Relaxed surfaces of VRh2Al4 (I4/mmm)

Miller indices refer to the conventional cell with roughly a = 3.0 Å, c = 21.3 Å. A slab's termination, or an adsorbate's site, needn't be the most stable one. Unless it was free, the lattice is the bulk crystal's, which may come from another functional.

A (001) slab (8 Al, 4 Rh and 2 V atoms), relaxed in r2SCAN:
14
Lattice="4.3598 0 0 0 4.3584 0 0 0 23.2684" pbc="T T F"
Al 0 0 7.335
Al 2.18 2.179 7.335
Rh 2.18 0 8.541
Rh 0 2.179 8.541
Al 0 0 10.1
Al 2.18 2.179 10.1
V 2.18 0 11.634
V 0 2.179 11.634
Al 0 0 13.168
Al 2.18 2.179 13.168
Rh 2.18 0 14.727
Rh 0 2.179 14.727
Al 0 0 15.933
Al 2.18 2.179 15.933

A (001) slab with H added as an adsorbate (16 Al, 1 H, 8 Rh and 4 V atoms), relaxed in r2SCAN with the first 16 atoms held:
29
Lattice="4.3598 4.3584 0 -4.3598 4.3584 0 0 0 23.2684" pbc="T T F"
Al 0 0 6.085
Al -2.18 2.179 6.085
Al 2.18 2.179 6.085
Al 0 4.358 6.085
Rh 0 2.179 7.291
Rh -2.18 4.358 7.291
Rh 2.18 4.358 7.291
Rh 0 6.538 7.291
Al 0 0 8.85
Al -2.18 2.179 8.85
Al 2.18 2.179 8.85
Al 0 4.358 8.85
V 0 2.179 10.384
V -2.18 4.358 10.384
V 2.18 4.358 10.384
V 0 6.538 10.384
Al 0 0 11.924
Al -2.18 2.179 11.937
Al 0 4.358 11.924
Al 2.18 2.179 11.977
Rh 0.015 2.179 13.478
Rh 2.18 4.343 13.478
Rh -2.18 4.374 13.478
Rh -0.015 6.538 13.478
Al 0 0 14.686
Al -2.18 2.179 14.678
Al 0 4.358 14.686
Al 2.18 2.179 14.983
H 2.18 2.179 16.581

A (001) slab with CO added as an adsorbate (16 Al, 1 C, 1 O, 8 Rh and 4 V atoms), relaxed in r2SCAN with the first 16 atoms held:
30
Lattice="4.3598 4.3584 0 -4.3598 4.3584 0 0 0 23.2684" pbc="T T F"
Al 0 0 6.085
Al -2.18 2.179 6.085
Al 2.18 2.179 6.085
Al 0 4.358 6.085
Rh 0 2.179 7.291
Rh -2.18 4.358 7.291
Rh 2.18 4.358 7.291
Rh 0 6.538 7.291
Al 0 0 8.85
Al -2.18 2.179 8.85
Al 2.18 2.179 8.85
Al 0 4.358 8.85
V 0 2.179 10.384
V -2.18 4.358 10.384
V 2.18 4.358 10.384
V 0 6.538 10.384
Al 2.166 2.241 11.995
Al 0.062 4.345 11.995
Al 4.271 4.388 12.012
Al 2.21 6.449 12.012
Rh -2.203 4.336 13.223
Rh 0.001 6.539 13.394
Rh 0.041 2.22 13.572
Rh 2.18 4.359 13.746
Al -0.153 4.435 14.832
Al -2.104 6.385 14.832
Al -2.179 2.251 14.875
Al -4.288 4.359 14.875
C -2.462 4.077 15.552
O -1.478 5.061 16.054

A (001) slab (16 Al, 8 Rh and 4 V atoms), relaxed in r2SCAN with the first 16 atoms held:
28
Lattice="4.3598 4.3584 0 -4.3598 4.3584 0 0 0 23.2684" pbc="T T F"
Al 0 0 6.085
Al -2.18 2.179 6.085
Al 2.18 2.179 6.085
Al 0 4.358 6.085
Rh 0 2.179 7.291
Rh -2.18 4.358 7.291
Rh 2.18 4.358 7.291
Rh 0 6.538 7.291
Al 0 0 8.85
Al -2.18 2.179 8.85
Al 2.18 2.179 8.85
Al 0 4.358 8.85
V 0 2.179 10.384
V -2.18 4.358 10.384
V 2.18 4.358 10.384
V 0 6.538 10.384
Al 0 0 11.921
Al -2.18 2.179 11.921
Al -0.001 4.359 11.921
Al -2.179 6.537 11.921
Rh 0.002 2.181 13.481
Rh -2.182 4.356 13.485
Rh 2.176 4.355 13.48
Rh 0.004 6.541 13.483
Al -0.002 4.361 14.687
Al 4.354 4.363 14.688
Al -2.177 6.536 14.687
Al 2.184 6.532 14.688
